Relaxed point defects in Ga2Al7As9 (P31m)

Each is one defect in a periodic cell, named by the atoms that it adds and removes. Nearby atoms may have rearranged, and its site needn't be the most stable one. Unless it was free, the lattice is the bulk crystal's, which may come from another functional.

S in place of one As atom (Al21As26Ga6S, charge -1), relaxed in r2SCAN+rVV10:
54
Lattice="6.9352 0 -9.8006 -3.4676 6.0061 -9.8006 3.4676 6.0061 9.8006" pbc="T T T"
As 3.523 6.05 -17.17
Al 4.582 4.015 -13.13
Al 1.204 6.101 -13.143
Al 4.581 8.016 -13.112
As 4.487 3.981 -10.715
As 1.173 6.025 -10.66
As 4.623 7.999 -10.651
Ga -0.002 4.025 -9.824
Al 3.471 6.001 -9.823
Ga 6.476 3.255 -9.426
As 3.494 2.061 -7.387
As 0.044 4.058 -7.366
As 3.547 6.013 -7.357
As -0.011 8.074 -7.359
As 6.965 8.074 -7.382
As 3.474 10.015 -7.373
Al 5.925 2.25 -7.013
S 7.139 4.312 -6.873
Al 5.785 10.071 -6.569
Al 2.342 4.035 -6.538
Al -1.123 6.042 -6.538
Al 2.319 8.005 -6.531
Al 5.841 6.143 -6.423
As 5.809 2.054 -4.323
As 2.325 4.012 -4.088
As -1.153 6.014 -4.091
As 2.271 7.946 -4.062
As 5.738 10.026 -4.124
As 5.773 6.058 -4.007
Al 1.179 1.989 -3.318
Al 4.656 3.968 -3.312
Al 4.576 8.043 -3.253
Al 8.106 6.035 -3.245
Al 1.217 10 -3.238
Al 1.112 5.933 -3.126
As 1.203 1.907 -0.9
As 4.631 4.002 -0.852
As 8.101 6.04 -0.795
As 4.495 7.957 -0.821
As 1.157 9.926 -0.807
As 0.972 5.664 -0.67
Ga 0.036 7.854 -0.055
Ga 3.474 2.003 -0.031
Ga 6.948 4.008 -0.032
Al 3.323 5.932 -0.03
Ga 6.805 8.013 -0.041
Al 0.047 11.954 -0.018
As 3.516 6.06 2.427
Al 5.835 6.043 3.227
Al 2.341 8.056 3.24
Al 2.426 4.116 3.394
As 5.809 6.001 5.68
As 2.321 8.028 5.692
As 2.368 4.022 5.811

S in place of one As atom (Al56As71Ga16S, charge +1), relaxed in r2SCAN+rVV10:
144
Lattice="0 -12.0122 -9.8006 0 -12.0122 9.8006 -13.8705 0 -9.8006" pbc="T T T"
S -13.868 -12.011 -17.145
Al -11.549 -12.012 -16.333
As -11.555 -16.023 -13.876
As -8.094 -14.014 -13.883
As -11.587 -12.013 -13.895
As -8.094 -10.011 -13.882
As -11.554 -8.002 -13.877
Al -12.718 -18.023 -13.062
Al -12.706 -14.027 -13.054
Al -9.253 -12.012 -13.079
Al -12.706 -9.995 -13.055
Al -9.239 -8.006 -13.062
Al -12.718 -6.001 -13.062
As -12.718 -22.029 -10.586
As -12.714 -18.015 -10.612
As -9.247 -16.02 -10.613
As -12.716 -14.013 -10.609
As -5.785 -14.014 -10.619
As -9.258 -12.012 -10.626
As -2.31 -12.012 -10.589
As -12.716 -10.014 -10.61
As -5.786 -10.012 -10.62
As -9.246 -8.006 -10.612
As -12.714 -6.01 -10.612
As -12.717 -1.998 -10.585
Al -10.404 -18.014 -9.785
Ga -6.935 -16.018 -9.796
Ga -10.402 -14.014 -9.792
Ga -3.476 -14.027 -9.811
Al -6.943 -12.01 -9.8
Al -0.003 -12.011 -9.795
Ga -10.404 -10.006 -9.792
Ga -3.477 -9.993 -9.811
Ga -6.933 -8.002 -9.796
Al -10.404 -6.007 -9.785
As -10.431 -22.025 -7.355
As -13.857 -20.043 -7.354
As -3.45 -13.992 -7.359
As -6.94 -12.013 -7.353
As -3.45 -10.032 -7.358
As -13.859 -3.982 -7.354
As -10.431 -2.002 -7.355
As -6.95 -20.026 -7.345
As -10.397 -18.01 -7.338
As -6.921 -16.009 -7.347
As -10.404 -14.014 -7.342
As -10.404 -10.012 -7.342
As -6.923 -8.015 -7.347
As -10.398 -6.015 -7.339
As -6.949 -4 -7.345
Al -8.101 -22.032 -6.53
Al -11.549 -20.005 -6.525
Al -4.632 -20.023 -6.536
Al -8.081 -18.011 -6.53
Al -11.562 -16.01 -6.524
Al -4.607 -16.014 -6.536
Al -8.091 -14.014 -6.534
Al -1.158 -14.021 -6.536
Al -11.56 -12.011 -6.529
Al -4.636 -12.011 -6.53
Al -8.091 -10.009 -6.534
Al -1.159 -10 -6.535
Al -11.562 -8.013 -6.524
Al -4.608 -8.007 -6.537
Al -8.083 -6.011 -6.529
Al -11.551 -4.017 -6.524
Al -4.632 -4 -6.535
Al -8.1 -1.992 -6.531
As -4.626 -20.017 -4.084
As -8.091 -18.014 -4.077
As -1.155 -18.014 -4.08
As -11.563 -16.008 -4.065
As -4.618 -16.014 -4.086
As -8.09 -14.014 -4.081
As -1.14 -13.99 -4.098
As -11.559 -12.013 -4.072
As -4.628 -12.013 -4.081
As -8.09 -10.012 -4.08
As -1.14 -10.036 -4.097
As -11.563 -8.018 -4.066
As -4.618 -8.012 -4.087
As -8.092 -6.011 -4.077
As -1.155 -6.012 -4.08
As -4.626 -4.009 -4.083
Al -5.777 -22.018 -3.269
Al -2.314 -20.019 -3.273
Al -5.781 -18.014 -3.267
Al -9.246 -16.01 -3.263
Al -2.308 -16.007 -3.279
Al -12.721 -14.003 -3.254
Al -5.78 -14.018 -3.264
Al -9.246 -12.012 -3.267
Al -2.327 -12.012 -3.256
Al -12.721 -10.019 -3.254
Al -5.779 -10.005 -3.264
Al -9.246 -8.013 -3.263
Al -2.308 -8.015 -3.279
Al -5.781 -6.01 -3.267
Al -9.24 -4.005 -3.261
Al -2.314 -4.004 -3.273
Al -5.777 -2.005 -3.269
As -2.316 -20.01 -0.822
As -5.781 -18.013 -0.818
As -9.248 -16.023 -0.813
As -2.309 -16.008 -0.827
As -5.78 -14.012 -0.816
As -9.238 -12.012 -0.816
As -2.313 -12.013 -0.811
As -5.781 -10.014 -0.816
As -9.247 -8.003 -0.812
As -2.309 -8.018 -0.826
As -5.781 -6.011 -0.817
As -2.317 -4.016 -0.823
Ga -0.008 -20.007 -0.006
Al -3.471 -18.005 0
Ga -6.936 -16.011 0.006
Ga -0.005 -16.012 0.008
Ga -10.388 -14.013 -0.007
Ga -3.47 -14.012 0.007
Al -6.928 -12.01 0.014
Al -0.003 -12.01 0.014
Ga -10.389 -10.007 -0.007
Ga -3.472 -10.009 0.007
Ga -6.934 -8.009 0.007
Ga -0.003 -8.009 0.008
Al -3.471 -6.016 0
Ga -0.01 -4.014 -0.006
As -3.468 -18.015 2.448
As -3.469 -6.01 2.447
As -0.001 -16.029 2.459
As -3.47 -14.016 2.457
As -6.934 -12.013 2.461
As -0.001 -12.012 2.46
As -3.47 -10.01 2.457
As -0.001 -7.997 2.459
Al -1.163 -18.028 3.27
Al -1.158 -14.017 3.267
Al -4.618 -12.011 3.277
Al -1.158 -10.005 3.268
Al -1.164 -5.995 3.27
As -1.156 -14.016 5.722
As -4.616 -12.013 5.735
As -1.156 -10.01 5.724
Al -2.301 -12.012 6.543

S in place of one As atom (Al21As26Ga6S, charge +1), relaxed in HSE06:
54
Lattice="6.9352 0 -9.8006 -3.4676 6.0061 -9.8006 3.4676 6.0061 9.8006" pbc="T T T"
S 3.465 6.004 -17.145
Al 4.628 3.998 -13.072
Al 1.148 6.005 -13.073
Al 4.628 8.012 -13.072
As 4.621 4.011 -10.624
As 1.166 6.005 -10.625
As 4.62 7.998 -10.624
Ga 3.464 2.009 -9.814
Ga 0.011 4.004 -9.814
Al -3.465 6.004 -9.793
Al 3.467 6.004 -9.792
Ga 0.013 8.007 -9.815
As 3.473 1.987 -7.359
As -0.012 3.997 -7.36
As 6.951 3.999 -7.36
As -0.011 8.015 -7.36
As 6.949 8.012 -7.36
As 3.473 10.023 -7.359
As 3.466 6.004 -7.342
Al 5.775 2.017 -6.542
Al 2.313 4.004 -6.521
Al -1.141 6.006 -6.547
Al 5.773 6.005 -6.525
Al 2.313 8.004 -6.522
Al 5.774 9.993 -6.542
As 5.792 1.981 -4.105
As 2.306 3.989 -4.072
As -1.177 6.005 -4.11
As 5.796 6.005 -4.079
As 2.307 8.019 -4.074
As 5.793 10.029 -4.104
Al 1.148 1.987 -3.253
Al 4.627 4 -3.295
Al 1.15 6.005 -3.296
Al 8.105 6.005 -3.254
Al 4.627 8.01 -3.294
Al 1.149 10.022 -3.254
As 1.152 1.995 -0.788
As 4.625 4.003 -0.842
As 1.16 6.005 -0.843
As 8.104 6.004 -0.788
As 4.626 8.008 -0.841
As 1.151 10.014 -0.789
Ga -0.004 4.017 -0.014
Ga 6.93 3.995 -0.014
Al 3.469 6.005 -0.022
Ga -0.004 7.992 -0.014
As 3.471 6.006 2.43
Al 2.321 4.016 3.272
Al 5.769 6.004 3.268
Al 2.319 7.995 3.271
As 2.314 4.005 5.723
As 5.78 6.005 5.718
As 2.314 8.005 5.722

S in place of one As atom (Al21As26Ga6S, atomic moments summing to 0.2 μB), relaxed in HSE06:
54
Lattice="6.9352 0 -9.8006 -3.4676 6.0061 -9.8006 3.4676 6.0061 9.8006" pbc="T T T"
S 3.479 6.002 -17.166
Al 4.623 3.998 -13.081
Al 1.143 6.006 -13.083
Al 4.622 8.011 -13.079
As 4.627 4.007 -10.637
As 1.167 6.003 -10.638
As 4.624 7.998 -10.636
Al 3.466 6.001 -9.809
As 3.492 1.988 -7.364
As 0.003 3.999 -7.371
As 6.965 3.999 -7.367
As 3.477 6.002 -7.362
As 0 8.006 -7.37
As 6.963 8.011 -7.37
As 3.491 10.017 -7.364
Al 5.789 2.011 -6.557
Al 5.791 9.996 -6.55
Al 2.316 4.008 -6.533
Al -1.131 5.999 -6.527
Al 5.776 6.006 -6.539
Al 2.317 7.996 -6.532
As 5.792 1.98 -4.122
As 2.296 3.987 -4.086
As -1.167 6.005 -4.1
As 5.777 6.005 -4.1
As 2.298 8.021 -4.087
As 5.792 10.03 -4.117
Al 1.139 1.98 -3.261
Al 4.615 3.992 -3.31
Al 1.15 6.005 -3.295
Al 8.086 6.002 -3.273
Al 4.614 8.016 -3.31
Al 1.14 10.026 -3.26
As 4.626 4 -0.859
As 4.628 8.009 -0.859
As 1.151 1.989 -0.804
As 1.174 6.004 -0.843
As 8.09 6.002 -0.817
As 1.148 10.021 -0.804
Ga 3.473 2 -0.024
Ga -0.001 4.016 -0.019
Ga 6.923 3.995 -0.02
Al 3.477 6.005 -0.027
Al 10.375 6.007 -0.01
Ga -0.002 7.992 -0.021
Ga 6.927 8.012 -0.018
Ga 3.471 10.008 -0.024
As 3.491 6.005 2.423
Al 2.332 4.013 3.26
Al 5.786 6.003 3.262
Al 2.329 7.995 3.259
As 2.31 4.005 5.707
As 5.777 6.004 5.706
As 2.308 8.002 5.706
